Monoclinic CuHg2GaSe3S from first principles

CuHg2GaSe3S was modelled from AgHg2GaSe4 (I-42m; itself a constructed crystal) by replacing 25% of the Se by S in an ordered pattern, then replacing Ag by Cu.

How was it computed?
The geometry is from r2SCAN (VASP, 500 eV cutoff) under symmetry constraints. Single-point runs followed with the hybrid HSE06 (VASP). Values from PBEsol (VASP) follow a separate relaxation.

Computing times, on virtual CPUs of a shared Intel Xeon server
Method | k-points | One run
r2SCAN (VASP) | 6×6×6 | not given
r2SCAN (GPAW) | 6×6×6 | 7.9 min on 6 CPUs
PBEsol (VASP) | 6×6×6 | not given
HSE06 (VASP) | 4×4×4 | not given
One run is the wall time to compute the 8-atom cell from scratch, at fixed geometry with those k-points, plus any analysis of its bands, orbitals and charges, which differs between methods.

Spin-orbit coupling is left out of the properties listed below, though the crystal holds Hg. The formation energy's elemental references include the S8 molecule.

What does the calculation predict?
Method | Band gap (eV) | Formation energy (eV/atom) | Volume per atom (Å³)
r2SCAN | 0.02 | −0.404 | 24.63
HSE06 | 0.57 | n/a | n/a
PBEsol | 0.00 | −0.330 | 24.14

The r2SCAN gap is so narrow that the bands may be crossed or inverted.

What is known of its stability?
At 0 K, the machine-learned potential PET-OMat-S finds no imaginary vibration in a supercell of 64 atoms.

Where are the atoms?
data_CuHg2GaSe3S
_symmetry_space_group_name_H-M 'Cm'
_symmetry_Int_Tables_number 8
_cell_length_a 8.119
_cell_length_b 8.177
_cell_length_c 7.18
_cell_angle_alpha 90
_cell_angle_beta 124.23
_cell_angle_gamma 90
loop_
_atom_site_label
_atom_site_fract_x
_atom_site_fract_y
_atom_site_fract_z
Ga1 0.4934 0 0.0021
S1 0.3612 0 0.2166
Se1 0.3895 0.2524 0.7846
Se2 0.858 0 0.2148
Cu1 0.0224 0 0.0116
Hg1 0.4929 0.2449 0.4929